Relaxed structures: Ia-3 In2O3(100) on P41212 SiO2(001)

1 cell of In2O3(100) on 4 of SiO2(001), with [010] along [100]; the film is strained by −2.4% and −2.4% in the plane and +2.4% along its normal. The learned potential PET-MAD placed the film on the substrate, for up to three pairs of terminations. DFT then relaxed up to 6 Å on each side of the interface, with the rest of the substrate held and the rest of the film rigid, and the same atoms of each slab alone.

The interface (64 In, 184 O and 44 Si atoms), relaxed in r2SCAN+rVV10:
292
Lattice="9.9073 0 0 0 9.9073 0 0 0 56" pbc="T T F"
O 4.165 1.311 7.031
O 9.119 1.311 7.031
O 4.165 6.264 7.031
O 9.119 6.264 7.031
Si 0.475 0.944 7.776
Si 5.429 0.944 7.776
Si 0.475 5.897 7.776
Si 5.429 5.897 7.776
O 1.103 4.433 7.942
O 6.056 4.433 7.942
O 1.103 9.386 7.942
O 6.056 9.386 7.942
O 1.343 1.916 8.711
O 6.297 1.916 8.711
O 1.343 6.87 8.711
O 6.297 6.87 8.711
Si 1.529 3.457 9.161
Si 6.483 3.457 9.161
Si 1.529 8.41 9.161
Si 6.483 8.41 9.161
O 3.064 3.669 9.598
O 8.017 3.669 9.598
O 3.064 8.622 9.598
O 8.017 8.622 9.598
O 0.587 3.775 10.44
O 5.54 3.775 10.44
O 0.587 8.728 10.44
O 5.54 8.728 10.44
Si 4 3.99 10.873
Si 8.954 3.99 10.873
Si 4 8.944 10.873
Si 8.954 8.944 10.873
O 3.791 0.576 11.312
O 8.744 0.576 11.312
O 3.791 5.53 11.312
O 8.744 5.53 11.312
O 3.651 3.046 12.132
O 8.605 3.046 12.132
O 3.651 7.999 12.132
O 8.605 7.999 12.132
Si 3.441 1.513 12.581
Si 8.395 1.513 12.581
Si 3.441 6.466 12.581
Si 8.395 6.466 12.581
O 1.908 1.303 13.031
O 6.862 1.303 13.031
O 1.908 6.256 13.031
O 6.862 6.256 13.031
O 4.385 1.174 13.845
O 9.338 1.174 13.845
O 4.385 6.128 13.845
O 9.338 6.128 13.845
Si 0.964 0.964 14.295
Si 5.918 0.964 14.295
Si 0.964 5.918 14.295
Si 5.918 5.918 14.295
O 1.174 4.385 14.745
O 6.128 4.385 14.745
O 1.174 9.338 14.745
O 6.128 9.338 14.745
O 1.303 1.908 15.559
O 6.256 1.908 15.559
O 1.303 6.862 15.559
O 6.256 6.862 15.559
Si 1.513 3.441 16.009
Si 6.466 3.441 16.009
Si 1.513 8.395 16.009
Si 6.466 8.395 16.009
O 3.046 3.651 16.459
O 7.999 3.651 16.459
O 3.046 8.605 16.459
O 7.999 8.605 16.459
O 0.569 3.779 17.273
O 5.523 3.779 17.273
O 0.569 8.733 17.273
O 5.523 8.733 17.273
Si 3.989 3.989 17.723
Si 8.943 3.989 17.723
Si 3.989 8.943 17.723
Si 8.943 8.943 17.723
O 3.779 0.569 18.173
O 8.733 0.569 18.173
O 3.779 5.523 18.173
O 8.733 5.523 18.173
O 3.651 3.046 18.987
O 8.605 3.046 18.987
O 3.651 7.999 18.987
O 8.605 7.999 18.987
Si 3.441 1.513 19.437
Si 8.395 1.513 19.437
Si 3.441 6.466 19.437
Si 8.395 6.466 19.437
O 6.845 6.188 19.809
O 1.867 6.425 19.777
O 6.881 1.321 19.948
O 1.95 1.204 19.993
O 4.414 1.237 20.705
O 9.361 1.198 20.697
O 4.355 6.036 20.684
O 9.335 6.108 20.696
Si 5.911 5.83 21.073
Si 0.998 5.992 21.054
Si 5.925 1.01 21.213
Si 0.954 1.011 21.261
O 1.488 4.48 21.364
O 6.169 4.328 21.6
O 6.11 9.375 21.643
O 1.037 9.468 21.961
O 6.271 6.803 22.278
O 1.287 6.898 22.35
O 1.285 2.095 22.427
O 6.251 1.934 22.515
Si 1.149 3.672 22.721
Si 6.411 8.308 22.807
Si 6.089 3.479 22.981
O 9.544 4.093 23.067
Si 1.332 8.34 23.079
O 7.933 8.434 23.292
O 4.658 3.689 23.702
O 2.801 8.609 23.683
O 3.884 6.208 23.819
O 2.12 4.13 23.936
O 5.364 8.443 24.03
O 7.192 3.92 24.084
Si 3.58 4.705 24.341
O 0.318 8.278 24.342
Si 8.685 4.503 24.376
Si 3.949 7.739 24.414
O 8.639 6.117 24.533
Si 8.696 7.753 24.563
O 9.406 3.774 25.626
O 7.997 8.294 25.876
O 3.65 4.769 25.971
O 3.805 7.71 26.007
In 9.303 2.48 27.117
In 4.823 6.391 27.137
In 2.344 4.351 27.52
In 7.342 9.179 27.517
O 8.968 0.677 28.047
O 6.199 5.292 28.206
O 3.768 2.904 28.32
O 0.864 5.708 28.295
O 5.67 7.989 28.257
O 1.032 2.925 28.401
O 8.143 3.454 28.486
O 6.222 0.673 28.642
O 3.546 5.698 28.703
O 8.444 7.973 28.845
In 4.925 4.205 29.523
In 9.646 4.449 29.575
In 6.936 6.735 29.591
In 7.574 1.866 29.68
In 2.55 2.042 29.709
In 4.976 9.313 29.722
In 9.642 9.33 29.72
In 2.035 6.66 29.751
O 1.138 0.796 30.604
O 3.501 7.922 30.619
O 6.09 2.868 30.739
O 8.422 5.78 30.726
O 3.841 0.703 30.949
O 0.813 7.999 30.997
O 8.333 0.376 31.072
O 8.861 3.078 31.12
O 3.388 3.428 31.076
O 1.2 5.236 31.08
O 5.702 5.578 31.065
O 6.23 8.303 31.085
In 7.272 4.336 31.913
In 2.341 9.298 31.888
In 9.741 6.486 32.249
In 4.819 7.106 32.23
In 9.734 1.569 32.266
In 4.774 2.197 32.256
In 2.317 4.345 32.623
In 7.272 9.287 32.62
O 5.717 0.683 33.408
O 0.764 3.049 33.407
O 3.879 5.635 33.406
O 8.829 7.998 33.408
O 1.246 0.328 33.479
O 6.207 3.398 33.481
O 8.345 5.287 33.48
O 3.393 8.356 33.48
O 8.45 0.802 33.832
O 3.489 2.929 33.832
O 1.151 5.754 33.832
O 6.1 7.881 33.832
In 4.798 4.342 34.849
In 9.75 4.341 34.85
In 2.663 6.822 34.849
In 4.797 9.295 34.85
In 9.753 9.294 34.849
In 1.977 1.862 34.85
In 6.931 1.86 34.851
In 7.619 6.822 34.85
O 3.495 0.802 35.868
O 8.442 2.929 35.868
O 6.106 5.756 35.867
O 1.147 7.88 35.868
O 6.201 0.326 36.22
O 1.25 3.398 36.219
O 3.39 5.285 36.218
O 8.35 8.358 36.221
O 0.766 0.683 36.292
O 5.717 3.049 36.292
O 8.832 5.636 36.293
O 3.876 7.998 36.291
In 7.274 4.343 37.107
In 2.323 9.294 37.108
In 4.801 1.531 37.449
In 9.749 2.2 37.447
In 4.801 6.483 37.447
In 9.749 7.154 37.451
In 2.321 4.343 37.789
In 7.274 9.295 37.791
O 8.833 0.682 38.603
O 3.875 3.045 38.605
O 0.763 5.636 38.606
O 5.717 8.002 38.605
O 3.392 0.333 38.677
O 8.347 3.402 38.677
O 6.2 5.281 38.676
O 1.253 8.351 38.678
O 6.105 0.801 39.029
O 1.146 2.928 39.029
O 3.496 5.756 39.029
O 8.442 7.883 39.029
In 2.665 1.869 40.047
In 7.617 1.868 40.047
In 4.799 4.341 40.046
In 9.751 4.341 40.047
In 1.978 6.813 40.048
In 6.931 6.815 40.048
In 4.796 9.295 40.047
In 9.752 9.296 40.047
O 1.152 0.802 41.064
O 6.101 2.927 41.065
O 8.449 5.755 41.065
O 3.488 7.882 41.065
O 8.344 0.331 41.415
O 3.396 3.404 41.418
O 1.247 5.279 41.417
O 6.204 8.352 41.416
O 3.879 0.682 41.49
O 8.83 3.044 41.488
O 5.72 5.637 41.489
O 0.763 8.002 41.49
In 7.276 4.341 42.29
In 2.321 9.296 42.266
In 9.757 1.524 42.631
In 4.793 7.159 42.631
In 4.805 2.161 42.653
In 9.745 6.524 42.651
In 2.321 4.342 43.006
In 7.276 9.295 42.96
O 1.196 0.285 43.776
O 5.723 0.642 43.777
O 8.83 8.042 43.78
O 3.447 8.399 43.776
O 0.797 3.019 43.93
O 6.236 3.353 43.888
O 8.315 5.333 43.886
O 3.849 5.662 43.927
O 8.456 0.821 44.17
O 6.098 7.862 44.169
O 3.493 2.977 44.278
O 1.151 5.707 44.278
In 2.024 1.655 45.156
In 6.955 1.765 45.227
In 4.888 4.337 45.189
In 9.661 4.348 45.185
In 7.6 6.919 45.23
In 2.622 7.028 45.155
In 4.881 9.178 45.341
In 9.672 9.414 45.344
O 3.576 0.748 46.097
O 8.404 2.981 46.144
O 6.148 5.705 46.139
O 1.069 7.935 46.097
O 6.268 0.394 46.594
O 0.861 0.778 46.627
O 3.788 7.905 46.624
O 8.286 8.293 46.599
O 5.525 3.195 46.99
O 9.019 5.497 46.98
In 7.275 4.343 47.173
In 4.809 1.337 47.724
In 9.748 7.348 47.726
In 2.326 9.294 47.654
O 3.513 0.529 48.951
O 1.136 8.152 48.954

The strained slab of Ia-3 In2O3(100) alone (64 In and 96 O atoms), relaxed in r2SCAN+rVV10:
160
Lattice="9.9073 0 0 0 9.9073 0 0 0 38.4" pbc="T T F"
O 1.152 3.2 7.701
O 3.529 5.494 7.701
In 9.764 2.396 8.928
In 4.823 6.301 8.927
In 2.34 4.348 8.973
In 7.293 9.302 9.419
O 9.04 0.549 9.667
O 5.546 8.149 9.665
O 3.802 2.958 10.018
O 0.876 5.741 10.016
O 8.3 3.349 10.051
O 6.285 5.348 10.054
O 6.195 0.73 10.521
O 8.389 7.967 10.523
O 1.067 2.972 10.571
O 3.611 5.727 10.57
In 4.901 4.229 11.297
In 9.683 4.47 11.295
In 7.623 1.968 11.415
In 6.961 6.731 11.417
In 2.639 2.079 11.486
In 2.038 6.619 11.485
In 4.917 9.296 11.455
In 9.667 9.309 11.456
O 1.171 0.752 12.365
O 3.505 7.946 12.364
O 6.12 2.913 12.478
O 8.464 5.784 12.477
O 3.869 0.715 12.723
O 0.807 7.983 12.723
O 8.341 0.382 12.775
O 6.241 8.316 12.775
O 8.848 3.094 12.873
O 3.459 3.448 12.867
O 1.217 5.251 12.866
O 5.736 5.604 12.875
In 2.338 9.303 13.634
In 7.292 4.348 13.68
In 9.763 1.577 13.988
In 4.812 2.212 14.009
In 9.771 6.487 14.008
In 4.819 7.121 13.988
In 2.337 4.349 14.375
In 7.291 9.303 14.353
O 1.262 0.335 15.23
O 5.733 0.69 15.159
O 0.78 3.056 15.158
O 6.223 3.405 15.232
O 8.361 5.294 15.231
O 3.895 5.642 15.157
O 8.845 8.005 15.159
O 3.409 8.363 15.231
O 8.466 0.81 15.583
O 3.504 2.936 15.583
O 1.167 5.761 15.583
O 6.116 7.888 15.583
In 1.993 1.869 16.601
In 6.947 1.867 16.602
In 4.814 4.349 16.6
In 9.766 4.348 16.601
In 2.679 6.829 16.6
In 7.635 6.829 16.601
In 4.813 9.302 16.601
In 9.769 9.302 16.6
O 3.511 0.809 17.619
O 8.458 2.936 17.619
O 6.122 5.763 17.618
O 1.163 7.888 17.619
O 6.217 0.333 17.971
O 0.782 0.69 18.043
O 5.733 3.056 18.043
O 1.266 3.405 17.97
O 3.406 5.292 17.969
O 8.848 5.643 18.044
O 3.892 8.005 18.042
O 8.366 8.365 17.971
In 7.29 4.35 18.858
In 2.338 9.301 18.859
In 4.817 1.538 19.2
In 9.764 2.207 19.198
In 4.817 6.49 19.198
In 9.765 7.161 19.202
In 2.337 4.35 19.54
In 7.29 9.302 19.542
O 3.407 0.34 20.428
O 8.848 0.689 20.355
O 3.891 3.052 20.356
O 8.363 3.409 20.428
O 6.216 5.288 20.427
O 0.779 5.644 20.357
O 5.733 8.009 20.356
O 1.269 8.358 20.429
O 6.12 0.808 20.78
O 1.162 2.935 20.78
O 3.512 5.763 20.78
O 8.458 7.89 20.78
In 2.681 1.876 21.799
In 7.633 1.875 21.797
In 4.815 4.348 21.797
In 9.767 4.348 21.798
In 1.994 6.82 21.799
In 6.947 6.822 21.799
In 4.812 9.302 21.798
In 9.768 9.303 21.798
O 1.168 0.809 22.815
O 6.116 2.934 22.816
O 8.465 5.762 22.816
O 3.504 7.889 22.816
O 8.36 0.338 23.166
O 3.895 0.689 23.241
O 8.846 3.051 23.239
O 3.412 3.411 23.169
O 1.263 5.287 23.168
O 5.736 5.644 23.24
O 0.779 8.009 23.241
O 6.22 8.359 23.167
In 7.292 4.348 24.041
In 2.336 9.303 24.017
In 9.773 1.531 24.382
In 4.821 2.168 24.404
In 9.761 6.531 24.402
In 4.809 7.166 24.382
In 7.291 9.303 24.711
In 2.337 4.349 24.757
O 1.212 0.292 25.527
O 5.739 0.649 25.529
O 8.846 8.049 25.531
O 3.463 8.406 25.527
O 6.252 3.36 25.639
O 8.331 5.34 25.637
O 0.813 3.027 25.681
O 3.865 5.669 25.678
O 8.472 0.828 25.921
O 6.114 7.869 25.92
O 3.509 2.985 26.029
O 1.167 5.714 26.029
In 2.04 1.662 26.907
In 4.904 4.344 26.94
In 9.677 4.355 26.936
In 2.638 7.035 26.906
In 6.971 1.772 26.977
In 7.616 6.926 26.981
In 4.897 9.186 27.092
In 9.688 9.421 27.095
O 3.592 0.755 27.848
O 1.085 7.942 27.848
O 8.42 2.988 27.895
O 6.164 5.712 27.89
O 6.284 0.401 28.345
O 0.877 0.786 28.378
O 3.804 7.912 28.375
O 8.302 8.3 28.351
O 5.541 3.202 28.741
O 9.035 5.505 28.73
In 7.29 4.35 28.924
In 2.342 9.301 29.405
In 4.824 1.344 29.475
In 9.764 7.355 29.477
O 3.529 0.536 30.702
O 1.152 8.159 30.705

The interface (64 In, 184 O and 44 Si atoms), relaxed in r2SCAN+rVV10:
292
Lattice="9.9073 0 0 0 9.9073 0 0 0 56" pbc="T T F"
O 3.043 1.301 6.962
O 7.996 1.301 6.962
O 3.043 6.255 6.962
O 7.996 6.255 6.962
Si 1.907 0.943 7.888
Si 6.86 0.943 7.888
Si 1.907 5.896 7.888
Si 6.86 5.896 7.888
O 1.261 4.457 8.187
O 6.215 4.457 8.187
O 1.261 9.41 8.187
O 6.215 9.41 8.187
O 1.221 1.936 8.959
O 6.175 1.936 8.959
O 1.221 6.889 8.959
O 6.175 6.889 8.959
Si 1.504 3.454 9.434
Si 6.458 3.454 9.434
Si 1.504 8.407 9.434
Si 6.458 8.407 9.434
O 3.039 3.633 9.907
O 7.993 3.633 9.907
O 3.039 8.587 9.907
O 7.993 8.587 9.907
O 0.56 3.786 10.695
O 5.514 3.786 10.695
O 0.56 8.74 10.695
O 5.514 8.74 10.695
Si 3.986 3.989 11.162
Si 8.94 3.989 11.162
Si 3.986 8.943 11.162
Si 8.94 8.943 11.162
O 3.769 0.571 11.606
O 8.722 0.571 11.606
O 3.769 5.525 11.606
O 8.722 5.525 11.606
O 3.651 3.046 12.427
O 8.605 3.046 12.427
O 3.651 7.999 12.427
O 8.605 7.999 12.427
Si 3.441 1.513 12.877
Si 8.395 1.513 12.877
Si 3.441 6.466 12.877
Si 8.395 6.466 12.877
O 1.908 1.303 13.327
O 6.862 1.303 13.327
O 1.908 6.256 13.327
O 6.862 6.256 13.327
O 4.385 1.174 14.141
O 9.338 1.174 14.141
O 4.385 6.128 14.141
O 9.338 6.128 14.141
Si 0.964 0.964 14.59
Si 5.918 0.964 14.59
Si 0.964 5.918 14.59
Si 5.918 5.918 14.59
O 1.174 4.385 15.04
O 6.128 4.385 15.04
O 1.174 9.338 15.04
O 6.128 9.338 15.04
O 1.303 1.908 15.854
O 6.256 1.908 15.854
O 1.303 6.862 15.854
O 6.256 6.862 15.854
Si 1.513 3.441 16.304
Si 6.466 3.441 16.304
Si 1.513 8.395 16.304
Si 6.466 8.395 16.304
O 3.046 3.651 16.754
O 7.999 3.651 16.754
O 3.046 8.605 16.754
O 7.999 8.605 16.754
O 0.569 3.779 17.568
O 5.523 3.779 17.568
O 0.569 8.733 17.568
O 5.523 8.733 17.568
Si 3.989 3.989 18.018
Si 8.943 3.989 18.018
Si 3.989 8.943 18.018
Si 8.943 8.943 18.018
O 3.779 0.569 18.468
O 8.733 0.569 18.468
O 3.779 5.523 18.468
O 8.733 5.523 18.468
O 3.651 3.046 19.282
O 8.605 3.046 19.282
O 3.651 7.999 19.282
O 8.605 7.999 19.282
Si 3.441 1.513 19.732
Si 8.395 1.513 19.732
Si 3.441 6.466 19.732
Si 8.395 6.466 19.732
O 1.879 1.352 20.087
O 1.908 6.223 20.135
O 6.869 6.287 20.217
O 6.85 1.436 20.272
O 4.337 1.062 20.986
O 9.312 1.166 20.989
O 4.41 6.1 20.993
O 9.368 6.098 20.984
Si 0.955 0.907 21.336
Si 1.006 5.877 21.433
Si 5.863 1.045 21.474
Si 5.941 6.049 21.521
O 1.131 9.235 21.577
O 1.28 4.346 21.873
O 6.342 4.619 22.172
O 6.301 9.595 22.151
O 1.342 1.789 22.62
O 1.433 6.864 22.64
O 5.752 2.201 22.696
O 6.21 7.096 22.699
Si 1.606 8.452 22.919
Si 1.615 3.318 23.084
O 3.123 8.924 23.179
Si 6.639 3.561 23.331
O 3.232 3.383 23.366
Si 6.427 8.534 23.382
O 8.149 3.254 23.629
Si 4.444 2.534 23.964
O 7.918 8.673 23.964
O 0.589 8.869 24.104
O 0.737 3.685 24.362
O 4.043 1.13 24.524
O 5.356 8.821 24.523
O 5.569 3.548 24.579
Si 3.83 9.387 24.599
Si 9.196 8.348 24.877
Si 9.195 3.174 24.976
O 9.283 1.636 25.399
O 9.218 7.009 25.652
O 2.901 8.882 25.729
O 8.668 4.274 26.01
In 9.68 0.961 27.32
In 0.087 5.958 27.285
In 7.422 3.951 27.728
In 2.706 8.829 27.753
O 0.942 7.637 28.172
O 9.056 2.605 28.338
O 1.451 4.867 28.326
O 6.002 5.393 28.305
O 4.194 0.247 28.372
O 3.387 3.179 28.401
O 8.4 9.686 28.417
O 1.35 0.393 28.519
O 6.312 2.571 28.732
O 8.694 5.319 28.77
O 3.751 7.435 28.849
In 2.976 1.545 29.578
In 4.897 3.986 29.558
In 0.173 3.83 29.74
In 2.224 6.322 29.718
In 0.006 8.834 29.719
In 7.715 1.435 29.766
In 7.125 6.268 29.841
In 4.882 8.891 29.869
O 8.622 7.414 30.743
O 6.277 0.33 30.804
O 1.393 2.397 30.751
O 3.696 5.326 30.8
O 8.579 2.959 31.092
O 6.372 4.796 31.134
O 5.934 7.55 31.103
O 1.418 7.897 31.053
O 3.497 9.865 31.136
O 9.02 0.234 31.156
O 4.141 2.64 31.155
O 0.998 5.158 31.186
In 2.569 3.843 31.982
In 7.484 8.854 32.001
In 4.956 1.119 32.338
In 0.058 1.741 32.319
In 4.996 6.013 32.337
In 0.056 6.674 32.321
In 7.478 3.87 32.667
In 2.5 8.841 32.663
O 0.969 0.227 33.481
O 5.919 2.59 33.479
O 9.034 5.176 33.48
O 4.081 7.542 33.481
O 1.453 2.938 33.553
O 3.591 4.827 33.554
O 8.552 7.897 33.552
O 6.405 9.777 33.553
O 3.698 0.344 33.905
O 8.647 2.471 33.905
O 6.309 5.296 33.905
O 1.348 7.423 33.905
In 2.179 1.403 34.923
In 7.135 1.403 34.922
In 0.048 3.884 34.923
In 5 3.883 34.922
In 2.866 6.365 34.924
In 7.821 6.363 34.923
In 0.045 8.838 34.922
In 5.001 8.838 34.923
O 8.651 0.345 35.941
O 3.692 2.469 35.94
O 1.356 5.296 35.941
O 6.303 7.423 35.941
O 6.407 2.94 36.291
O 8.547 4.827 36.292
O 3.597 7.899 36.293
O 1.448 9.774 36.294
O 5.921 0.228 36.364
O 0.966 2.589 36.366
O 4.081 5.176 36.365
O 9.032 7.542 36.365
In 2.524 3.882 37.18
In 7.475 8.838 37.181
In 0.049 1.071 37.524
In 4.997 1.742 37.52
In 0.049 6.025 37.52
In 4.997 6.694 37.522
In 7.477 3.882 37.862
In 2.524 8.838 37.864
O 4.081 0.223 38.678
O 9.035 2.589 38.679
O 3.598 2.944 38.749
O 1.451 4.823 38.75
O 5.923 5.18 38.678
O 0.965 7.543 38.676
O 6.406 7.892 38.751
O 8.544 9.781 38.751
O 1.356 0.342 39.102
O 6.302 2.469 39.102
O 8.652 5.297 39.102
O 3.693 7.424 39.102
In 2.867 1.41 40.121
In 7.82 1.412 40.121
In 0.047 3.884 40.12
In 4.999 3.884 40.119
In 2.181 6.357 40.12
In 7.133 6.356 40.12
In 0.046 8.837 40.12
In 5.002 8.837 40.12
O 6.309 0.343 41.138
O 1.349 2.47 41.138
O 3.697 5.298 41.138
O 8.646 7.423 41.137
O 8.551 2.945 41.49
O 6.402 4.821 41.491
O 1.454 7.894 41.488
O 3.594 9.78 41.489
O 9.035 0.223 41.563
O 4.078 2.589 41.562
O 0.968 5.181 41.561
O 5.919 7.543 41.563
In 2.529 3.871 42.355
In 7.462 8.869 42.407
In 5.004 1.016 42.708
In 0.081 1.698 42.713
In 4.972 6.105 42.707
In 0.021 6.701 42.691
In 7.552 3.897 43.03
In 2.45 8.896 43.075
O 6.056 2.535 43.69
O 0.868 0.181 43.919
O 1.537 2.882 43.93
O 3.99 7.604 43.894
O 8.61 7.961 43.879
O 3.598 4.871 43.977
O 9.044 5.157 44.022
O 6.342 9.722 44.053
O 6.319 5.314 44.221
O 1.277 7.387 44.209
O 3.697 0.429 44.258
O 8.725 2.437 44.318
In 5.081 3.792 44.998
In 2.727 6.413 45.224
In 7.764 6.535 45.159
In 7.264 1.283 45.31
In 0.175 3.791 45.285
In 2.108 1.278 45.409
In 4.664 8.884 45.548
In 0.172 8.725 45.593
O 3.727 2.627 46.145
O 6.172 7.477 46.162
O 1.407 5.212 46.294
O 2.079 9.338 46.311
O 6.595 3.109 46.378
O 8.518 0.083 46.465
O 8.983 7.249 46.697
O 0.991 2.528 46.822
O 3.643 7.159 46.89
O 5.713 0.315 47.012
In 2.478 3.867 47.379
In 7.445 8.561 47.52
In 5.235 2.209 47.589
In 5.202 6.407 47.891
O 4.355 4.277 48.229
O 6.474 7.501 48.984

The strained slab of Ia-3 In2O3(100) alone (64 In and 96 O atoms), relaxed in r2SCAN+rVV10:
160
Lattice="9.9073 0 0 0 9.9073 0 0 0 36" pbc="T T F"
O 1.309 3.41 6.584
O 3.988 8.8 6.556
In 2.866 0.023 7.68
In 2.554 4.466 7.766
In 9.891 2.807 8.026
In 4.926 7.708 8.07
O 3.271 6.231 8.56
O 1.604 1.131 8.715
O 8.372 4.107 8.774
O 6.381 9.116 8.829
O 3.99 3.45 8.913
O 8.822 1.386 9.121
O 6.115 6.384 9.112
O 1.203 3.994 9.367
O 9.87 7.431 9.373
O 3.554 8.859 9.366
In 7.571 7.754 9.998
In 4.723 5.128 10.116
In 9.541 5.298 10.082
In 2.199 7.358 10.122
In 0.246 0.159 10.186
In 7.605 2.74 10.208
In 2.528 2.622 10.288
In 5.223 9.889 10.353
O 3.796 1.168 11.24
O 6.186 4.053 11.172
O 8.677 9.129 11.266
O 1.136 6.02 11.368
O 6.519 1.363 11.455
O 1.075 1.66 11.544
O 8.269 6.373 11.514
O 3.844 6.623 11.461
O 1.495 8.853 11.523
O 8.9 3.669 11.597
O 6.07 8.478 11.621
O 3.488 3.912 11.673
In 4.999 2.628 12.433
In 9.862 7.57 12.415
In 2.438 0.437 12.775
In 7.458 4.827 12.756
In 2.518 5.404 12.797
In 7.396 9.755 12.803
In 0.009 2.65 13.117
In 4.929 7.548 13.088
O 8.345 1.338 13.927
O 1.55 3.929 13.927
O 6.507 6.293 13.925
O 3.392 8.879 13.926
O 3.874 1.693 13.998
O 6.021 3.572 13.999
O 1.066 6.641 13.999
O 8.835 8.53 14
O 1.171 1.218 14.351
O 8.727 4.046 14.351
O 3.779 6.173 14.351
O 6.116 8.999 14.351
In 4.605 0.159 15.369
In 9.559 0.161 15.37
In 2.473 2.633 15.368
In 7.425 2.633 15.369
In 0.339 5.106 15.369
In 5.291 5.106 15.368
In 2.47 7.587 15.369
In 7.426 7.586 15.368
O 6.123 1.219 16.387
O 3.775 4.047 16.387
O 8.734 6.172 16.386
O 1.163 8.999 16.387
O 8.829 1.694 16.739
O 1.07 3.57 16.74
O 6.018 6.643 16.737
O 3.878 8.53 16.738
O 3.394 1.338 16.811
O 6.504 3.93 16.81
O 1.553 6.292 16.812
O 8.345 8.879 16.811
In 4.95 2.633 17.627
In 9.902 7.585 17.626
In 7.429 0.49 17.968
In 2.469 4.774 17.97
In 7.429 5.445 17.966
In 2.469 9.728 17.966
In 9.902 2.633 18.31
In 4.949 7.585 18.308
O 1.553 1.339 19.122
O 8.345 3.926 19.124
O 3.391 6.291 19.125
O 6.503 8.883 19.124
O 6.019 1.688 19.197
O 3.881 3.576 19.197
O 8.828 6.647 19.195
O 1.067 8.526 19.196
O 8.732 1.22 19.548
O 1.163 4.045 19.548
O 6.124 6.172 19.548
O 3.774 9 19.548
In 0.338 0.153 20.566
In 5.293 0.152 20.566
In 2.472 2.632 20.566
In 7.424 2.633 20.566
In 4.606 5.114 20.567
In 9.559 5.112 20.567
In 2.471 7.587 20.566
In 7.427 7.587 20.565
O 3.78 1.218 21.583
O 6.116 4.046 21.584
O 1.169 6.172 21.584
O 8.728 9.001 21.584
O 1.065 1.689 21.934
O 8.832 3.576 21.935
O 3.875 6.648 21.936
O 6.024 8.524 21.937
O 6.506 1.339 22.009
O 3.391 3.926 22.009
O 8.348 6.291 22.008
O 1.551 8.884 22.007
In 9.896 7.574 22.801
In 4.964 2.665 22.853
In 2.497 0.497 23.137
In 7.422 4.718 23.154
In 2.437 5.401 23.159
In 7.453 9.808 23.153
In 0.069 2.691 23.521
In 4.873 7.6 23.476
O 6.369 6.238 24.136
O 8.435 1.4 24.34
O 3.816 1.757 24.326
O 1.65 3.884 24.365
O 0.982 6.584 24.376
O 8.828 8.574 24.423
O 6.084 3.518 24.5
O 3.381 8.86 24.468
O 1.242 1.183 24.655
O 8.728 4.131 24.704
O 6.107 9.016 24.667
O 3.701 6.14 24.764
In 7.344 7.495 25.445
In 4.662 0.33 25.605
In 9.699 0.208 25.67
In 2.343 7.493 25.731
In 5.161 4.986 25.756
In 0.411 4.981 25.855
In 2.346 2.52 26.039
In 7.761 2.68 25.995
O 6.253 1.273 26.608
O 8.699 6.33 26.591
O 1.111 8.915 26.74
O 0.439 3.133 26.757
O 5.83 6.811 26.824
O 3.907 3.786 26.911
O 3.443 1.044 27.143
O 8.783 0.954 27.336
O 1.527 6.231 27.268
O 6.713 4.018 27.458
In 0.04 7.569 27.825
In 4.981 2.357 27.966
In 7.191 5.912 28.035
In 7.223 0.202 28.336
O 8.071 7.98 28.675
O 5.952 1.297 29.43
